Relaxed structures from a DFT study of atomic F adsorbed on bare monoclinic HfO2(-111)

They can include metastable forms and reference structures, such as a clean host or a free molecule. Learned potentials proposed many of the starting structures, and made any amorphous part.

A slab (FHf36O72, net moment 1 μB), relaxed in r2SCAN+rVV10 with the first 36 atoms held:
109
Lattice="11.8704 0 0 -4.9449 11.0328 0 0 0 26" pbc="T T F"
O 7.925 3.174 5
O 2.319 6.852 5
O -3.286 10.529 5
O 10.59 0.415 5.448
O 4.985 4.093 5.448
O -0.62 7.771 5.448
O 4.385 0.5 5.553
O -1.22 4.177 5.553
O 5.045 7.855 5.553
O 8.164 0.628 5.949
Hf 9.442 2.306 5.904
O 2.559 4.306 5.949
Hf 3.837 5.984 5.904
O -3.046 7.983 5.949
Hf -1.768 9.662 5.904
O 1.771 1.988 6.135
O 8.036 5.665 6.135
O 2.431 9.343 6.135
Hf 3.791 2.556 6.16
Hf -1.815 6.234 6.16
Hf 4.451 9.911 6.16
Hf 6.25 0.095 6.445
Hf 0.579 0.316 6.425
Hf 0.645 3.773 6.445
Hf 6.844 3.994 6.425
Hf 6.91 7.45 6.445
Hf 1.239 7.671 6.425
O 5.826 2.099 6.943
O 0.221 5.776 6.943
O 6.486 9.454 6.943
O -0.571 2.208 7.154
O 5.695 5.886 7.154
O 0.089 9.564 7.154
O 8.513 3.061 7.492
O 2.908 6.738 7.492
O -2.697 10.416 7.492
O 3.744 2.907 8.133
O -1.872 6.583 8.138
O 4.399 10.264 8.12
O 6.637 0.181 8.496
O 1.036 3.869 8.497
O 7.305 7.531 8.499
O 0.215 0.266 8.734
O 6.501 3.952 8.736
O 0.892 7.625 8.731
Hf 5.485 2.023 9.031
Hf -0.128 5.712 9.029
Hf 6.164 9.374 9.04
O 4.211 0.436 9.186
O -1.395 4.112 9.171
O 4.874 7.777 9.156
Hf -0.276 2.249 9.284
Hf 5.985 5.925 9.274
Hf 0.355 9.61 9.282
Hf 8.544 3.553 9.503
Hf 2.944 7.202 9.472
Hf -2.696 10.889 9.496
O 9.659 1.674 9.62
O 4.045 5.349 9.594
O -1.564 9.03 9.563
Hf 8.379 0.091 9.714
Hf 2.76 3.751 9.748
Hf -2.846 7.463 9.779
O 1.77 1.845 10.032
O 2.42 9.186 10.045
O 8.035 5.528 10.07
O 7.224 1.929 10.275
O 1.62 5.609 10.284
O -3.985 9.275 10.282
O 5.091 10.149 10.612
O 4.532 2.881 10.652
O -1.075 6.575 10.652
O -0.202 2.852 11.26
O 6.03 6.46 11.279
O 0.425 10.101 11.3
O 8.839 3.584 11.62
O 3.235 7.274 11.598
O -2.319 10.922 11.566
O 8.028 0.007 11.821
O 2.441 3.695 11.839
O -3.164 7.404 11.887
O 0.121 0.191 12.173
Hf 2.161 9.095 12.207
Hf 7.621 2.002 12.326
Hf 7.707 5.483 12.343
Hf 2.033 5.691 12.329
Hf 1.405 1.772 12.358
Hf -3.574 9.441 12.452
Hf 4.485 3.254 12.609
O 6.499 3.787 12.627
Hf -1.1 6.909 12.616
Hf 5.135 10.62 12.558
O 0.945 7.52 12.707
Hf -0.651 10.849 12.842
O 5.756 1.396 12.926
Hf -1.172 3.5 12.852
O 0.146 5.173 12.883
Hf 5.12 7.193 12.876
O 6.378 8.914 12.92
O -1.498 8.895 13.1
O 9.489 1.608 13.189
O 3.905 5.301 13.198
O 3.318 1.725 13.255
O -2.312 5.364 13.318
O 3.924 9.046 13.286
O 0.299 2.549 13.767
O 6.614 6.298 13.771
O 1.012 9.973 13.841
F -3.094 10.642 14.022

A slab (FHf36O72, net moment 1 μB), relaxed in r2SCAN+rVV10 with the first 36 atoms held:
109
Lattice="11.8704 0 0 -4.9449 11.0328 0 0 0 26" pbc="T T F"
O 7.925 3.174 5
O 2.319 6.852 5
O -3.286 10.529 5
O 10.59 0.415 5.448
O 4.985 4.093 5.448
O -0.62 7.771 5.448
O 4.385 0.5 5.553
O -1.22 4.177 5.553
O 5.045 7.855 5.553
O 8.164 0.628 5.949
Hf 9.442 2.306 5.904
O 2.559 4.306 5.949
Hf 3.837 5.984 5.904
O -3.046 7.983 5.949
Hf -1.768 9.662 5.904
O 1.771 1.988 6.135
O 8.036 5.665 6.135
O 2.431 9.343 6.135
Hf 3.791 2.556 6.16
Hf -1.815 6.234 6.16
Hf 4.451 9.911 6.16
Hf 6.25 0.095 6.445
Hf 0.579 0.316 6.425
Hf 0.645 3.773 6.445
Hf 6.844 3.994 6.425
Hf 6.91 7.45 6.445
Hf 1.239 7.671 6.425
O 5.826 2.099 6.943
O 0.221 5.776 6.943
O 6.486 9.454 6.943
O -0.571 2.208 7.154
O 5.695 5.886 7.154
O 0.089 9.564 7.154
O 8.513 3.061 7.492
O 2.908 6.738 7.492
O -2.697 10.416 7.492
O 3.734 2.885 8.132
O -1.868 6.589 8.139
O 4.396 10.258 8.122
O 6.634 0.184 8.493
O 1.035 3.85 8.5
O 7.3 7.522 8.495
O 0.229 0.273 8.728
O 6.495 3.944 8.731
O 0.892 7.619 8.738
Hf 5.48 2.013 9.034
Hf -0.128 5.711 9.032
Hf 6.167 9.376 9.041
O 4.211 0.424 9.219
O -1.396 4.114 9.176
O 4.881 7.786 9.202
Hf -0.295 2.242 9.268
Hf 5.987 5.922 9.271
Hf 0.383 9.599 9.277
Hf 8.532 3.553 9.482
Hf 2.939 7.216 9.498
Hf -2.684 10.837 9.504
O 9.641 1.687 9.579
O 4.036 5.345 9.56
O -1.545 9.019 9.587
Hf 8.376 0.082 9.728
Hf 2.776 3.768 9.731
Hf -2.855 7.46 9.784
O 2.437 9.194 10.042
O 1.78 1.808 10.059
O 8.034 5.529 10.055
O 7.218 1.925 10.278
O 1.619 5.591 10.284
O -3.982 9.275 10.251
O 4.526 2.894 10.644
O 5.158 10.26 10.608
O -1.087 6.544 10.662
O -0.229 2.774 11.264
O 5.99 6.362 11.279
O 0.45 10.109 11.279
O 8.835 3.576 11.592
O 3.242 7.238 11.615
O -2.406 10.906 11.669
O 8.055 0.015 11.841
O 2.431 3.659 11.824
O -3.181 7.386 11.883
Hf 1.507 1.72 12.209
Hf 7.606 2.011 12.325
Hf 7.668 5.498 12.349
Hf 2.033 5.655 12.337
Hf 2.096 9.122 12.34
O 0.147 0.245 12.543
Hf 4.487 3.226 12.615
O 6.506 3.802 12.639
Hf -1.101 6.901 12.622
O 0.918 7.42 12.63
Hf -3.572 9.377 12.564
Hf 5.123 10.579 12.575
O 6.305 8.848 12.65
Hf -1.275 3.497 12.788
O 5.72 1.482 12.861
O 0.162 5.046 12.947
Hf 5.079 7.186 12.852
Hf -0.487 10.793 12.886
O -1.503 8.876 13.075
O 9.498 1.67 13.219
O 3.882 5.256 13.216
O 3.282 1.685 13.291
O -2.316 5.334 13.29
O 3.929 9.039 13.332
O 0.323 2.557 13.818
O 6.604 6.335 13.766
O 1.046 9.951 13.774
F -3.58 9.778 14.449

A slab (FHf36O72, net moment 1 μB), relaxed in r2SCAN+rVV10 with the first 36 atoms held:
109
Lattice="11.8704 0 0 -4.9449 11.0328 0 0 0 26" pbc="T T F"
O 7.925 3.174 5
O 2.319 6.852 5
O -3.286 10.529 5
O 10.59 0.415 5.448
O 4.985 4.093 5.448
O -0.62 7.771 5.448
O 4.385 0.5 5.553
O -1.22 4.177 5.553
O 5.045 7.855 5.553
O 8.164 0.628 5.949
Hf 9.442 2.306 5.904
O 2.559 4.306 5.949
Hf 3.837 5.984 5.904
O -3.046 7.983 5.949
Hf -1.768 9.662 5.904
O 1.771 1.988 6.135
O 8.036 5.665 6.135
O 2.431 9.343 6.135
Hf 3.791 2.556 6.16
Hf -1.815 6.234 6.16
Hf 4.451 9.911 6.16
Hf 6.25 0.095 6.445
Hf 0.579 0.316 6.425
Hf 0.645 3.773 6.445
Hf 6.844 3.994 6.425
Hf 6.91 7.45 6.445
Hf 1.239 7.671 6.425
O 5.826 2.099 6.943
O 0.221 5.776 6.943
O 6.486 9.454 6.943
O -0.571 2.208 7.154
O 5.695 5.886 7.154
O 0.089 9.564 7.154
O 8.513 3.061 7.492
O 2.908 6.738 7.492
O -2.697 10.416 7.492
O 3.733 2.905 8.138
O -1.866 6.586 8.12
O 4.404 10.262 8.133
O 6.641 0.192 8.497
O 1.04 3.853 8.5
O 7.297 7.536 8.497
O 0.236 0.274 8.736
O 6.497 3.948 8.732
O 0.875 7.621 8.734
Hf 5.477 2.034 9.029
Hf -0.102 5.696 9.041
Hf 6.145 9.378 9.031
O 4.21 0.435 9.173
O -1.391 4.1 9.158
O 4.871 7.791 9.186
Hf -0.281 2.248 9.274
Hf 5.96 5.932 9.284
Hf 0.384 9.604 9.285
Hf 8.549 3.525 9.472
Hf 2.909 7.212 9.495
Hf -2.667 10.907 9.504
O 9.65 1.671 9.594
O 4.041 5.352 9.563
O -1.551 9.028 9.619
Hf 8.366 0.073 9.748
Hf -2.831 7.446 9.715
Hf 2.759 3.785 9.779
O 8.025 5.508 10.045
O 2.43 9.2 10.032
O 1.769 1.85 10.071
O 7.225 1.931 10.284
O 1.62 5.597 10.283
O -3.986 9.283 10.276
O -1.174 6.473 10.613
O 4.53 2.898 10.652
O 5.191 10.236 10.652
O -0.237 2.78 11.28
O 6.029 6.421 11.301
O 0.457 10.205 11.26
O 8.839 3.595 11.598
O 3.285 7.245 11.566
O -2.372 10.938 11.62
O 8.046 0.017 11.838
O -3.183 7.361 11.822
O 2.44 3.726 11.887
Hf 7.765 5.417 12.208
O 0.782 7.545 12.178
Hf 1.441 1.804 12.344
Hf 7.638 2.013 12.33
Hf -3.59 9.357 12.327
Hf 2.065 9.127 12.357
Hf 2.031 5.762 12.453
O 0.233 0.108 12.629
Hf 4.504 3.23 12.616
Hf -1.131 6.942 12.559
Hf 5.145 10.608 12.609
O 6.549 3.842 12.71
Hf 4.952 7.17 12.844
O 5.75 1.494 12.882
Hf -1.146 3.514 12.877
O 0.112 5.236 12.921
O 6.414 8.75 12.925
Hf -0.512 10.854 12.853
O 4.106 5.216 13.099
O 9.509 1.623 13.199
O -1.722 8.962 13.191
O 3.292 1.686 13.318
O -2.342 5.367 13.287
O 3.978 9.081 13.255
O 0.349 2.62 13.771
O 6.615 6.294 13.841
O 0.96 9.905 13.767
F 2.52 6.965 14.021
